Relaxed surfaces of NiGe (Pnma)

Miller indices refer to the conventional cell with roughly a = 5.4 Å, b = 3.4 Å, c = 5.8 Å. A slab's termination, or an adsorbate's site, needn't be the most stable one. Unless it was free, the lattice is the bulk crystal's, which may come from another functional.

A (011) slab with Ge12 beyond the crystal's formula (Ge36Ni24), relaxed in r2SCAN:
60
Lattice="6.751 0 0 0 10.6346 0 0 0 27.8156" pbc="T T F"
Ge 5.848 10.548 8.327
Ge 2.428 2.749 8.377
Ge 4.334 4.308 8.94
Ge 0.992 8.984 8.92
Ge 0.308 3.997 8.993
Ge 3.727 9.333 8.996
Ge 2.4 0.85 9.899
Ge 5.77 1.781 9.9
Ge 2.441 6.255 9.92
Ge 5.828 7.071 9.911
Ni 3.742 2.71 10.786
Ni 0.377 10.553 10.777
Ni 0.394 5.37 10.905
Ni 3.79 7.951 10.891
Ni 4.418 0.003 11.001
Ni 1.043 2.642 10.965
Ni 4.438 5.375 11.11
Ni 1.066 7.941 11.115
Ge 5.792 3.66 11.91
Ge 2.406 4.364 11.907
Ge 5.792 8.937 11.949
Ge 2.424 9.627 11.951
Ge 0.743 1.037 12.847
Ge 4.125 1.583 12.856
Ge 0.751 6.415 12.968
Ge 4.115 6.926 12.966
Ni 2.172 2.673 13.645
Ni 5.554 5.289 13.709
Ni 5.548 10.585 13.712
Ni 2.175 8.047 13.778
Ni 6.059 2.588 14.038
Ni 2.686 0.05 14.103
Ni 2.679 5.345 14.107
Ni 6.062 7.962 14.171
Ge 4.118 3.709 14.85
Ge 0.732 4.22 14.847
Ge 4.109 9.051 14.959
Ge 0.739 9.598 14.968
Ge 5.81 1.008 15.865
Ge 2.442 1.698 15.867
Ge 5.827 6.27 15.908
Ge 2.442 6.974 15.906
Ni 0.417 2.693 16.7
Ni 3.795 5.26 16.706
Ni 3.816 10.632 16.814
Ni 4.444 2.684 16.924
Ni 1.089 5.264 16.911
Ni 0.44 7.993 16.85
Ni 1.105 0.082 17.038
Ni 4.491 7.924 17.029
Ge 2.406 3.563 17.904
Ge 5.793 4.38 17.896
Ge 2.464 8.854 17.915
Ge 5.833 9.784 17.916
Ge 4.507 1.301 18.819
Ge 1.175 6.638 18.823
Ge 0.491 1.651 18.895
Ge 3.9 6.326 18.876
Ge 5.806 7.886 19.439
Ge 2.386 0.087 19.489

A (011) slab with Ge8 beyond the crystal's formula (Ge20Ni12), relaxed in r2SCAN:
32
Lattice="5.3173 0 0 0 6.751 0 0 0 25.4857" pbc="T T F"
Ge 2.764 2.845 6.801
Ge 5.212 6.221 6.801
Ge 1.658 0.853 7.818
Ge 1.001 4.228 7.818
Ge 4.401 2.567 8.731
Ge 3.575 5.943 8.731
Ni 0.017 0.557 9.565
Ni 2.642 3.933 9.565
Ni 2.701 1.118 9.984
Ni 5.275 4.493 9.984
Ge 1.043 2.518 10.773
Ge 1.616 5.893 10.773
Ge 4.316 0.752 11.739
Ge 3.66 4.127 11.739
Ni 2.635 2.136 12.603
Ni 0.024 5.512 12.603
Ni 5.294 2.722 12.883
Ni 2.682 6.097 12.883
Ge 1.001 0.731 13.747
Ge 1.658 4.106 13.747
Ge 3.701 2.34 14.713
Ge 4.275 5.716 14.713
Ni 2.616 0.365 15.502
Ni 0.043 3.74 15.502
Ni 5.3 0.925 15.92
Ni 2.676 4.301 15.92
Ge 1.743 2.291 16.754
Ge 0.916 5.666 16.754
Ge 3.66 0.63 17.668
Ge 4.316 4.005 17.668
Ge 0.106 2.013 18.685
Ge 2.553 5.388 18.685

A (011) slab with Ge14 beyond the crystal's formula (Ge38Ni24), relaxed in r2SCAN:
62
Lattice="6.751 0 0 0 10.6346 0 0 0 29.7615" pbc="T T F"
Ge 2.376 5.372 8.626
Ge 2.441 2.718 9.336
Ge 5.82 10.51 9.315
Ge 0.361 4.17 9.896
Ge 4.428 4.3 9.923
Ge 0.951 8.927 9.887
Ge 3.684 9.313 9.945
Ge 2.406 0.81 10.914
Ge 5.785 1.743 10.857
Ge 5.82 7.044 10.878
Ge 2.419 6.305 10.981
Ni 3.767 2.683 11.702
Ni 1.03 2.653 11.834
Ni 0.375 10.548 11.753
Ni 0.363 5.362 11.941
Ni 3.796 7.972 11.883
Ni 4.422 10.621 11.965
Ni 4.427 5.367 12.096
Ni 1.059 7.943 12.106
Ge 5.788 3.637 12.889
Ge 2.4 4.329 12.856
Ge 5.79 8.929 12.914
Ge 2.426 9.631 12.95
Ge 0.736 1.065 13.798
Ge 4.106 1.572 13.811
Ge 0.748 6.424 13.974
Ge 4.135 6.941 13.956
Ni 2.168 2.667 14.622
Ni 5.548 5.287 14.699
Ni 2.192 8.05 14.743
Ni 5.559 10.588 14.662
Ni 6.041 2.585 15.019
Ni 2.674 0.047 15.099
Ni 2.686 5.348 15.062
Ni 6.066 7.968 15.139
Ge 4.098 3.693 15.806
Ge 0.735 4.211 15.788
Ge 4.128 9.063 15.951
Ge 0.746 9.569 15.963
Ge 5.807 1.004 16.811
Ge 2.444 1.705 16.847
Ge 5.834 6.305 16.905
Ge 2.446 6.998 16.872
Ni 0.424 2.692 17.655
Ni 3.807 5.267 17.666
Ni 3.812 0.013 17.797
Ni 1.12 5.272 17.82
Ni 4.438 2.662 17.879
Ni 0.453 7.982 17.927
Ni 1.107 0.087 18.008
Ni 4.467 7.952 18.059
Ge 5.815 4.33 18.781
Ge 5.828 9.824 18.848
Ge 2.414 3.59 18.884
Ge 2.448 8.892 18.904
Ge 4.55 1.322 19.817
Ge 3.805 6.335 19.839
Ge 0.531 1.708 19.874
Ge 1.122 6.465 19.866
Ge 2.414 0.125 20.446
Ge 5.793 7.917 20.425
Ge 5.857 5.262 21.135

A (011) slab with Ge4 beyond the crystal's formula (Ge36Ni32), relaxed in r2SCAN:
68
Lattice="8.5936 0 0 2.0134 8.3544 0 0 0 26.7998" pbc="T T F"
Ge 4.524 2.088 7.038
Ge 6.54 3.655 7.157
Ge 4.762 6.052 7.903
Ge 8.138 1.811 8.016
Ge 2.589 3.336 8.039
Ge 7.98 7.438 7.95
Ni 5.914 1.291 8.829
Ni 6.92 5.465 8.767
Ni 2.673 5.478 8.907
Ni 1.608 1.336 8.954
Ni 4.818 3.789 9.107
Ni 9.144 3.757 9.145
Ni 5.864 7.906 9.093
Ni 10.037 8.046 9.103
Ge 3.606 7.525 9.847
Ge 3.827 1.718 9.92
Ge 9.157 5.963 9.858
Ge 6.951 3.366 9.968
Ge 6.866 0.704 10.936
Ge 3.611 4.888 10.929
Ge 6.592 6.52 10.888
Ge 1.278 2.375 10.988
Ni 0.423 0.291 11.749
Ni 1.381 4.556 11.743
Ni 4.662 0.324 11.793
Ni 5.723 4.444 11.763
Ni 7.784 2.722 12.127
Ni 3.476 2.765 12.077
Ni 4.502 6.904 12.053
Ni 8.767 6.934 12.068
Ge 2.564 0.712 12.92
Ge 5.588 2.303 12.938
Ge 7.86 4.911 12.908
Ge 2.309 6.517 12.89
Ge 8.581 1.27 13.891
Ge 2.259 3.878 13.862
Ge 5.283 5.469 13.88
Ge 7.552 8.018 13.91
Ni 4.372 3.417 14.723
Ni 8.657 3.459 14.673
Ni 5.359 7.632 14.746
Ni 9.688 7.601 14.732
Ni 2.124 1.737 15.037
Ni 3.186 5.857 15.006
Ni 6.466 1.625 15.057
Ni 7.425 5.891 15.051
Ge 6.57 3.806 15.812
Ge 4.236 1.293 15.871
Ge 9.575 5.478 15.864
Ge 3.269 8.016 15.911
Ge 0.897 2.815 16.831
Ge 7.284 0.218 16.942
Ge 4.021 4.463 16.879
Ge 6.255 7.011 16.953
Ni 3.03 2.392 17.692
Ni 7.297 2.424 17.655
Ni 8.418 6.49 17.697
Ni 3.998 6.629 17.706
Ni 6.24 4.845 17.845
Ni 5.175 0.703 17.893
Ni 0.927 0.716 18.033
Ni 1.934 4.89 17.971
Ge 5.259 2.845 18.761
Ge 8.303 4.37 18.783
Ge 1.881 7.097 18.85
Ge 3.085 0.129 18.897
Ge 1.307 2.526 19.642
Ge 3.323 4.093 19.761

A (011) slab with Ge4 beyond the crystal's formula (Ge16Ni12), relaxed in r2SCAN:
28
Lattice="5.3173 0 0 0 6.751 0 0 0 23.838" pbc="T T F"
Ge 1.238 0.421 7.051
Ge 1.421 3.797 7.051
Ge 3.6 0.859 7.987
Ge 4.376 4.234 7.987
Ni 0.085 2.159 8.757
Ni 2.574 5.534 8.757
Ni 2.673 2.843 9.013
Ni 5.303 6.219 9.013
Ge 1.672 0.833 9.956
Ge 0.987 4.208 9.956
Ge 4.257 2.506 10.862
Ge 3.719 5.882 10.862
Ni 0.042 0.562 11.735
Ni 2.617 3.938 11.735
Ni 2.701 1.057 12.103
Ni 5.275 4.433 12.103
Ge 1.061 2.489 12.976
Ge 1.598 5.864 12.976
Ge 4.33 0.787 13.882
Ge 3.646 4.162 13.882
Ni 2.644 2.151 14.825
Ni 0.014 5.527 14.825
Ni 5.233 2.836 15.081
Ni 2.743 6.212 15.081
Ge 0.941 0.761 15.851
Ge 1.717 4.136 15.851
Ge 3.896 1.198 16.787
Ge 4.08 4.573 16.787

A (011) slab with Ge6 beyond the crystal's formula (Ge32Ni26), relaxed in r2SCAN:
58
Lattice="6.751 0 0 0 10.6346 0 0 0 25.4857" pbc="T T F"
Ge 3.82 9.675 7.489
Ge 4.845 3.908 7.676
Ge 1.316 9.231 7.762
Ge 2.22 3.796 7.948
Ni 5.848 9.012 8.324
Ge 5.784 6.812 8.72
Ge 2.474 0.956 8.797
Ge 5.83 1.769 8.767
Ge 2.41 6.262 8.837
Ni 3.749 8.041 9.532
Ni 0.437 0.043 9.634
Ni 3.776 2.716 9.69
Ni 0.423 5.211 9.666
Ni 4.447 0.069 9.824
Ni 1.079 2.637 9.829
Ni 4.419 5.238 9.793
Ni 1.055 7.964 9.854
Ge 5.787 9.005 10.724
Ge 5.823 3.601 10.787
Ge 2.432 4.295 10.845
Ge 2.449 9.67 10.752
Ge 4.119 6.883 11.627
Ge 0.754 1.096 11.742
Ge 4.123 1.589 11.741
Ge 0.742 6.362 11.697
Ni 5.555 5.257 12.541
Ni 2.178 8.015 12.491
Ni 5.567 10.595 12.54
Ni 2.188 2.691 12.661
Ni 6.046 7.943 12.825
Ni 2.667 0.04 12.945
Ni 2.679 5.377 12.945
Ni 6.055 2.62 12.994
Ge 4.11 9.046 13.745
Ge 0.729 9.538 13.743
Ge 0.741 4.272 13.789
Ge 4.115 3.752 13.859
Ge 5.802 6.34 14.64
Ge 5.784 0.965 14.734
Ge 2.41 7.034 14.699
Ge 2.446 1.63 14.762
Ni 0.427 2.67 15.631
Ni 3.815 5.397 15.693
Ni 0.403 7.998 15.657
Ni 3.786 10.565 15.662
Ni 1.059 5.423 15.82
Ni 4.457 7.918 15.795
Ni 1.046 10.591 15.852
Ni 4.485 2.594 15.954
Ge 5.823 4.372 16.649
Ge 2.404 8.865 16.718
Ge 5.759 9.678 16.688
Ge 2.449 3.822 16.766
Ni 2.385 1.623 17.162
Ge 6.013 6.839 17.537
Ge 0.166 1.404 17.723
Ge 3.388 6.726 17.81
Ge 4.414 0.96 17.996

A (011) slab with Ge10 beyond the crystal's formula (Ge34Ni24), relaxed in r2SCAN:
58
Lattice="6.751 0 0 0 10.6346 0 0 0 27.8156" pbc="T T F"
Ge 4.079 2.317 8.097
Ge 4.222 4.74 8.835
Ge 1.716 3.545 8.933
Ge 4.922 9.219 8.935
Ge 2.27 9.125 9.162
Ge 2.432 1.024 9.803
Ge 5.772 1.621 9.899
Ge 2.463 6.185 10.014
Ge 5.789 7.009 9.988
Ni 3.73 2.803 10.705
Ni 0.451 10.528 10.715
Ni 0.433 5.322 10.898
Ni 3.756 7.985 10.904
Ni 4.362 10.563 10.934
Ni 0.997 2.623 10.995
Ni 1.063 7.91 10.978
Ni 4.433 5.403 11.212
Ge 5.768 3.634 11.82
Ge 5.835 8.989 11.921
Ge 2.4 4.311 11.972
Ge 2.396 9.606 11.981
Ge 0.731 0.988 12.826
Ge 4.112 1.562 12.764
Ge 0.757 6.436 12.957
Ge 4.143 6.989 13.007
Ni 2.145 2.634 13.682
Ni 5.55 5.269 13.703
Ni 5.546 10.585 13.748
Ni 2.187 8.044 13.854
Ni 6.047 2.591 13.961
Ni 2.688 0.049 14.067
Ni 2.683 5.366 14.113
Ni 6.089 8 14.134
Ge 4.091 3.645 14.809
Ge 0.726 4.199 14.859
Ge 0.751 9.646 14.99
Ge 4.122 9.072 15.051
Ge 5.838 1.029 15.834
Ge 5.834 6.324 15.844
Ge 2.399 1.645 15.895
Ge 2.465 7.001 15.995
Ni 3.801 5.231 16.603
Ni 0.419 2.725 16.837
Ni 0.486 8.012 16.82
Ni 3.872 0.072 16.881
Ni 4.478 2.65 16.912
Ni 1.049 5.313 16.917
Ni 1.031 0.107 17.1
Ni 4.504 7.831 17.111
Ge 2.445 3.626 17.827
Ge 5.77 4.449 17.802
Ge 2.462 9.014 17.916
Ge 5.801 9.611 18.012
Ge 5.964 1.51 18.653
Ge 3.312 1.416 18.881
Ge 6.517 7.09 18.883
Ge 4.012 5.894 18.981
Ge 4.154 8.317 19.718

A (011) slab with Ge6 beyond the crystal's formula (Ge38Ni32), relaxed in r2SCAN:
70
Lattice="6.751 0 0 0 10.6346 0 0 0 26.7998" pbc="T T F"
Ge 4.919 4.213 6.977
Ge 0.734 4.169 7.123
Ge 2.42 8.871 7.088
Ge 4.205 0.925 7.91
Ge 0.842 1.719 7.983
Ge 4.045 6.397 7.954
Ge 0.711 7.099 7.961
Ni 5.503 2.713 8.782
Ni 2.066 5.351 8.837
Ni 2.165 10.615 8.77
Ni 5.473 7.967 8.924
Ni 6.152 0.15 9.07
Ni 2.818 2.569 9.122
Ni 6.138 5.312 9.057
Ni 2.764 7.99 9.275
Ge 4.103 4.329 9.896
Ge 0.708 9.045 9.863
Ge 4.199 9.703 9.918
Ge 0.816 3.642 9.955
Ge 2.495 1.051 10.925
Ge 5.832 1.63 10.916
Ge 5.848 6.891 10.925
Ge 2.477 6.311 10.966
Ni 3.893 8.018 11.721
Ni 0.517 10.62 11.749
Ni 3.888 2.709 11.787
Ni 0.499 5.249 11.755
Ni 1.077 7.976 12.004
Ni 4.442 0.042 12.113
Ni 1.057 2.619 12.12
Ni 4.441 5.322 12.093
Ge 5.831 3.657 12.945
Ge 5.852 8.99 12.878
Ge 2.468 9.62 12.9
Ge 2.46 4.274 12.957
Ge 0.779 6.361 13.843
Ge 0.771 1.015 13.9
Ge 4.138 1.645 13.922
Ge 4.159 6.978 13.855
Ni 5.549 5.313 14.707
Ni 2.182 8.015 14.68
Ni 5.547 10.593 14.686
Ni 2.162 2.659 14.796
Ni 2.74 5.385 15.045
Ni 6.102 7.926 15.012
Ni 2.721 0.015 15.05
Ni 6.097 2.616 15.079
Ge 0.762 4.324 15.834
Ge 4.142 3.743 15.875
Ge 4.158 9.005 15.883
Ge 0.744 9.583 15.875
Ge 2.423 6.993 16.845
Ge 5.79 0.931 16.882
Ge 2.53 1.59 16.937
Ge 5.887 6.306 16.904
Ni 0.475 2.644 17.525
Ni 3.852 5.323 17.743
Ni 0.421 8.066 17.678
Ni 3.837 10.485 17.729
Ni 4.517 2.667 17.876
Ni 1.074 0.02 18.03
Ni 1.173 5.283 17.963
Ni 4.487 7.921 18.017
Ge 2.528 3.536 18.838
Ge 5.945 4.238 18.846
Ge 2.397 8.916 18.817
Ge 5.785 9.709 18.89
Ge 0.819 1.764 19.712
Ge 2.505 6.465 19.677
Ge 5.07 6.422 19.823

A (011) slab with Ge2 beyond the crystal's formula (Ge16Ni14), relaxed in r2SCAN:
30
Lattice="5.3173 0 0 0 6.751 0 0 0 25.4857" pbc="T T F"
Ge 1.729 2.206 7.474
Ge 1.179 6.495 7.794
Ni 1.07 4.243 8.307
Ge 4.172 4.189 8.706
Ge 3.608 0.847 8.806
Ni 0.072 2.174 9.539
Ni 2.628 5.613 9.67
Ni 2.667 2.808 9.883
Ni 5.284 6.207 9.876
Ge 1.634 0.844 10.807
Ge 0.98 4.19 10.753
Ge 4.266 2.492 11.673
Ge 3.704 5.892 11.747
Ni 2.615 3.917 12.533
Ni 0.037 0.554 12.597
Ni 5.281 4.441 12.889
Ni 2.702 1.078 12.952
Ge 1.613 5.854 13.739
Ge 1.052 2.503 13.813
Ge 4.337 0.805 14.732
Ge 3.683 4.151 14.678
Ni 2.651 2.187 15.603
Ni 0.034 5.539 15.609
Ni 2.689 6.133 15.816
Ni 5.245 2.821 15.947
Ge 1.709 4.147 16.68
Ge 1.145 0.806 16.779
Ni 4.247 0.752 17.179
Ge 4.138 5.251 17.691
Ge 3.588 2.789 18.012

A (011) slab with Ge2 beyond the crystal's formula (Ge36Ni34), relaxed in r2SCAN:
70
Lattice="6.751 0 0 0 10.6346 0 0 0 28.4474" pbc="T T F"
Ge 2.158 3.601 7.593
Ge 6.427 4.114 7.9
Ni 4.175 4.286 8.417
Ge 4.118 0.888 8.708
Ge 4.062 6.498 8.73
Ge 0.754 1.642 8.812
Ge 0.692 7.105 8.806
Ni 2.033 5.292 9.541
Ni 2.118 0.027 9.741
Ni 5.491 2.602 9.662
Ni 5.458 7.996 9.747
Ni 6.099 0.08 9.931
Ni 2.754 2.602 9.892
Ni 6.114 5.341 9.977
Ni 2.709 7.946 9.958
Ge 0.725 9.019 10.69
Ge 4.106 9.673 10.7
Ge 0.765 3.648 10.756
Ge 4.11 4.266 10.779
Ge 2.452 6.337 11.686
Ge 2.47 1.068 11.775
Ge 5.827 1.607 11.764
Ge 5.851 6.94 11.772
Ni 3.863 8.014 12.546
Ni 3.873 2.697 12.633
Ni 0.492 5.263 12.588
Ni 0.507 10.606 12.592
Ni 4.421 0.033 12.919
Ni 1.045 2.638 12.939
Ni 4.429 5.33 12.87
Ni 1.063 7.95 12.865
Ge 5.828 8.992 13.695
Ge 2.454 9.611 13.718
Ge 5.828 3.686 13.781
Ge 2.453 4.304 13.752
Ge 0.784 1.024 14.729
Ge 0.786 6.331 14.696
Ge 4.162 6.948 14.666
Ge 4.162 1.643 14.753
Ni 2.193 7.996 15.508
Ni 5.569 10.602 15.528
Ni 2.175 2.685 15.582
Ni 5.561 5.304 15.577
Ni 6.116 7.938 15.814
Ni 2.731 0.028 15.855
Ni 6.126 2.621 15.901
Ni 2.746 5.372 15.86
Ge 4.139 3.695 16.675
Ge 4.163 9.028 16.683
Ge 0.769 9.566 16.673
Ge 0.787 4.297 16.762
Ge 5.884 0.962 17.747
Ge 5.88 6.369 17.669
Ge 2.474 6.987 17.691
Ge 2.514 1.615 17.757
Ni 0.53 2.689 18.489
Ni 3.875 5.293 18.47
Ni 3.89 10.554 18.516
Ni 0.484 8.033 18.556
Ni 4.532 2.638 18.701
Ni 1.12 10.608 18.706
Ni 4.498 8.033 18.785
Ni 1.206 5.342 18.907
Ge 2.547 3.529 19.641
Ge 2.485 8.992 19.636
Ge 5.928 4.137 19.718
Ge 5.872 9.746 19.739
Ni 5.814 6.349 20.03
Ge 3.563 6.521 20.548
Ge 1.08 7.034 20.854

A (011) slab with Ge8 beyond the crystal's formula (Ge38Ni30), relaxed in r2SCAN:
68
Lattice="6.751 0 0 0 10.6346 0 0 0 26.7998" pbc="T T F"
Ge 6.614 4.045 6.895
Ge 4.02 4.091 7.336
Ge 0.653 9.41 7.283
Ge 4.157 0.877 7.861
Ge 0.8 1.867 7.966
Ge 4.198 6.601 8.131
Ge 0.632 7.029 8.195
Ni 2.114 0.051 8.744
Ni 5.458 2.696 8.835
Ni 2.145 5.298 8.812
Ni 6.136 0.133 8.982
Ni 2.806 2.628 9.034
Ni 6.071 5.274 8.995
Ni 2.659 7.971 9.207
Ge 4.171 9.639 9.815
Ge 0.808 3.671 9.932
Ge 4.121 4.307 10.034
Ge 0.701 9.119 9.958
Ge 5.851 6.886 10.816
Ge 2.493 1.035 10.893
Ge 5.839 1.62 10.913
Ge 2.486 6.319 10.93
Ni 3.925 8.035 11.64
Ni 0.491 0.002 11.813
Ni 3.887 2.68 11.806
Ni 0.493 5.254 11.785
Ni 1.065 7.956 11.993
Ni 4.432 0.035 12.089
Ni 1.068 2.615 12.081
Ni 4.441 5.339 12.149
Ge 5.836 8.99 12.875
Ge 2.471 9.592 12.867
Ge 5.844 3.627 12.959
Ge 2.462 4.253 12.959
Ge 0.777 6.381 13.841
Ge 4.146 7.008 13.841
Ge 0.767 1.043 13.933
Ge 4.154 1.645 13.925
Ni 5.549 5.295 14.65
Ni 2.171 8.019 14.719
Ni 5.558 10.6 14.711
Ni 2.173 2.678 14.807
Ni 2.746 5.381 15.015
Ni 6.103 7.955 14.994
Ni 2.747 10.632 14.987
Ni 6.065 2.6 15.16
Ge 0.753 4.316 15.87
Ge 4.15 9.015 15.887
Ge 0.745 9.599 15.906
Ge 4.139 3.749 15.983
Ge 2.537 1.515 16.841
Ge 5.869 6.327 16.766
Ge 2.431 6.964 16.868
Ge 5.819 0.995 16.985
Ni 0.579 2.664 17.593
Ni 3.919 5.361 17.805
Ni 0.432 8.006 17.766
Ni 3.854 10.502 17.818
Ni 1.094 5.337 17.988
Ni 4.531 7.939 17.965
Ni 1.125 10.584 18.055
Ge 2.606 3.606 18.604
Ge 5.792 4.034 18.668
Ge 2.439 8.768 18.833
Ge 5.833 9.757 18.939
Ge 2.586 1.225 19.517
Ge 5.969 6.544 19.464
Ge 3.376 6.59 19.905

A (011) slab with Ge2 beyond the crystal's formula (Ge34Ni32), relaxed in r2SCAN:
66
Lattice="6.751 0 0 0 10.6346 0 0 0 26.7998" pbc="T T F"
Ge 3.968 3.885 7.293
Ge 4.096 0.795 7.864
Ge 0.699 1.676 7.972
Ge 4.089 6.306 8.054
Ge 0.694 6.951 8.105
Ni 5.426 2.621 8.773
Ni 2.073 0.047 8.912
Ni 2.087 5.271 8.941
Ni 5.445 7.943 8.934
Ni 2.723 2.602 8.982
Ni 6.078 0.083 9.115
Ni 2.709 7.883 9.145
Ni 6.066 5.326 9.169
Ge 0.708 3.603 9.843
Ge 0.715 9.002 9.818
Ge 4.083 9.637 9.856
Ge 4.103 4.23 9.998
Ge 2.465 1.092 10.926
Ge 5.817 1.62 10.914
Ge 2.471 6.356 10.966
Ge 5.849 6.917 10.969
Ni 0.506 5.242 11.741
Ni 3.877 8.033 11.739
Ni 3.865 2.684 11.845
Ni 0.509 10.615 11.752
Ni 1.061 7.976 12.037
Ni 4.419 0.035 12.057
Ni 1.032 2.634 12.087
Ni 4.432 5.328 12.099
Ge 5.834 3.667 12.94
Ge 2.443 4.285 12.945
Ge 5.837 9.026 12.863
Ge 2.456 9.632 12.896
Ge 0.782 1.003 13.904
Ge 4.153 1.608 13.936
Ge 0.796 6.349 13.854
Ge 4.156 6.967 13.86
Ni 5.558 5.307 14.7
Ni 2.207 8 14.712
Ni 5.571 10.599 14.743
Ni 2.178 2.659 14.763
Ni 2.73 0.02 15.048
Ni 6.125 7.951 14.955
Ni 6.112 2.602 15.061
Ni 2.733 5.392 15.058
Ge 4.141 3.718 15.831
Ge 0.767 4.279 15.834
Ge 4.173 9.014 15.886
Ge 0.774 9.543 15.874
Ge 5.886 6.405 16.802
Ge 5.906 0.997 16.944
Ge 2.523 1.632 16.982
Ge 2.531 7.031 16.957
Ni 3.923 5.308 17.631
Ni 0.53 2.752 17.654
Ni 3.911 10.552 17.685
Ni 0.515 8.032 17.818
Ni 4.544 2.692 17.866
Ni 1.151 5.363 17.858
Ni 1.165 10.588 17.887
Ni 4.564 8.013 18.027
Ge 2.544 3.684 18.695
Ge 5.901 4.328 18.746
Ge 2.54 8.959 18.827
Ge 5.894 9.84 18.936
Ge 6.022 6.75 19.507

A (011) slab with Ge18 beyond the crystal's formula (Ge42Ni24), relaxed in r2SCAN:
66
Lattice="5.3173 0 0 0 13.502 0 0 0 29.7615" pbc="T T F"
Ge 1.278 9.582 8.132
Ge 0.94 5.875 8.153
Ge 3.886 8.964 8.322
Ge 3.527 6.442 8.369
Ge 2.637 2.333 9.165
Ge 1.489 0.258 9.928
Ge 1.08 4.09 9.861
Ge 1.319 7.731 9.881
Ge 1.377 11.185 10.034
Ge 4.494 2.424 10.786
Ge 3.716 5.863 10.836
Ge 4.175 9.185 10.822
Ge 3.599 12.497 11.058
Ni 2.661 3.792 11.638
Ni 0.02 0.42 11.763
Ni 0.015 7.246 11.858
Ni 2.687 1.039 11.965
Ni 5.282 4.408 11.979
Ni 2.644 7.798 12
Ni 2.62 10.53 11.998
Ni 5.301 11.14 11.975
Ge 1.678 5.781 12.795
Ge 1.023 2.43 12.855
Ge 0.951 9.167 12.966
Ge 1.639 12.572 12.966
Ge 3.688 4.095 13.781
Ge 4.257 0.713 13.856
Ge 4.237 7.536 13.902
Ge 3.757 10.88 13.987
Ni 2.624 2.136 14.649
Ni 0.025 5.528 14.591
Ni 2.616 8.959 14.762
Ni 0.055 12.312 14.777
Ni 5.262 2.673 14.985
Ni 2.702 6.026 15
Ni 2.694 12.848 15.113
Ni 5.293 9.457 15.171
Ge 1.56 4.104 15.774
Ge 1.06 0.77 15.905
Ge 1.08 7.449 15.86
Ge 1.629 10.889 15.981
Ge 3.678 2.412 16.795
Ge 4.366 5.817 16.795
Ge 4.294 12.554 16.907
Ge 3.64 9.203 16.967
Ni 2.631 0.444 17.796
Ni 0.016 3.844 17.786
Ni 2.697 4.455 17.764
Ni 2.674 7.187 17.761
Ni 0.035 10.577 17.782
Ni 5.302 7.738 17.903
Ni 5.297 1.063 17.999
Ni 2.657 11.192 18.123
Ge 1.718 2.488 18.704
Ge 1.143 5.8 18.94
Ge 1.601 9.121 18.926
Ge 0.823 12.56 18.975
Ge 3.941 3.799 19.728
Ge 3.828 1.224 19.834
Ge 3.998 7.254 19.88
Ge 4.238 10.895 19.901
Ge 2.68 12.651 20.596
Ge 1.431 6.021 21.44
Ge 1.79 8.543 21.392
Ge 4.039 5.403 21.63
Ge 4.378 9.109 21.609
